Relaxed structures: P63mc ZnS(10-10) [4H polytype] on I4/mcm SrS2(100)

2 cells of ZnS(10-10) on 2 of SrS2(100), with [1-210] along [001]; the film is strained by +0.6% and −1.8% in the plane and +0.4% along its normal. The learned potential PET-MAD placed the film on the substrate, for up to three pairs of terminations. DFT then relaxed up to 6 Å on each side of the interface, with the rest of the substrate held and the rest of the film rigid, and the same atoms of each slab alone.

The strained slab of P63mc ZnS(10-10) [4H polytype] alone (48 S and 48 Zn atoms), relaxed in r2SCAN+rVV10:
96
Lattice="0 7.6353 0 -12.2057 0 0 0 0 33.6" pbc="T T F"
S -11.896 0.017 7.261
S -11.896 3.835 7.261
Zn -9.862 0.019 7.973
Zn -9.862 3.837 7.973
Zn -0.475 1.926 8.324
Zn -0.475 5.744 8.324
S -2.743 1.929 8.43
S -2.743 5.746 8.43
S -8.718 1.928 8.519
S -8.718 5.746 8.519
Zn -6.552 1.926 9.092
Zn -6.552 5.743 9.092
Zn -3.104 0.02 9.58
Zn -3.104 3.838 9.58
S -5.577 0.017 9.693
S -5.577 3.835 9.693
S -11.816 1.928 10.67
S -11.816 5.746 10.67
Zn -9.55 1.93 10.817
Zn -9.55 5.748 10.817
S -8.693 0.021 11.832
Zn -0.28 0.02 11.826
S -8.693 3.839 11.832
Zn -0.28 3.837 11.826
Zn -6.376 0.014 11.901
S -2.591 0.028 11.871
Zn -6.376 3.831 11.901
S -2.591 3.846 11.871
S -5.63 1.922 12.947
Zn -3.316 1.939 12.948
S -5.63 5.74 12.947
Zn -3.316 5.757 12.948
S -11.733 0.014 14.051
Zn -9.419 0.028 14.051
S -11.733 3.832 14.051
Zn -9.419 3.846 14.051
Zn -6.367 1.919 15.149
Zn -0.264 1.92 15.15
Zn -6.367 5.737 15.149
Zn -0.264 5.738 15.15
S -8.677 1.937 15.15
S -2.575 1.939 15.151
S -8.677 5.755 15.15
S -2.575 5.756 15.151
S -5.63 0.014 16.248
Zn -3.316 0.03 16.25
S -5.63 3.831 16.248
Zn -3.316 3.848 16.25
S -11.733 1.923 17.353
Zn -9.419 1.937 17.352
S -11.733 5.74 17.353
Zn -9.419 5.755 17.352
S -8.677 0.029 18.452
Zn -6.367 0.011 18.451
S -2.575 0.03 18.452
Zn -0.264 0.011 18.451
S -8.677 3.846 18.452
Zn -6.367 3.828 18.451
S -2.575 3.848 18.452
Zn -0.264 3.829 18.451
S -5.63 1.922 19.55
S -5.63 5.74 19.55
Zn -3.316 1.939 19.551
Zn -3.316 5.757 19.551
S -11.733 0.014 20.654
Zn -9.419 0.028 20.654
S -11.733 3.832 20.654
Zn -9.419 3.846 20.654
S -8.694 1.935 21.734
Zn -0.288 1.923 21.687
Zn -0.288 5.741 21.687
S -8.694 5.753 21.734
Zn -6.38 1.928 21.764
S -2.597 1.931 21.773
Zn -6.38 5.746 21.764
S -2.597 5.748 21.773
Zn -3.445 0.022 22.794
Zn -3.445 3.84 22.794
S -5.719 0.019 22.928
S -5.719 3.837 22.928
S -11.681 1.929 23.893
S -11.681 5.746 23.893
Zn -9.213 1.928 24.017
Zn -9.213 5.745 24.017
Zn -0.448 0.02 24.493
Zn -0.448 3.837 24.493
S -2.609 0.021 25.085
S -2.609 3.839 25.085
S -8.847 0.019 25.164
S -8.847 3.836 25.164
Zn -6.576 0.016 25.258
Zn -6.576 3.834 25.258
Zn -3.754 1.93 25.635
Zn -3.754 5.748 25.635
S -5.792 1.925 26.325
S -5.792 5.743 26.325
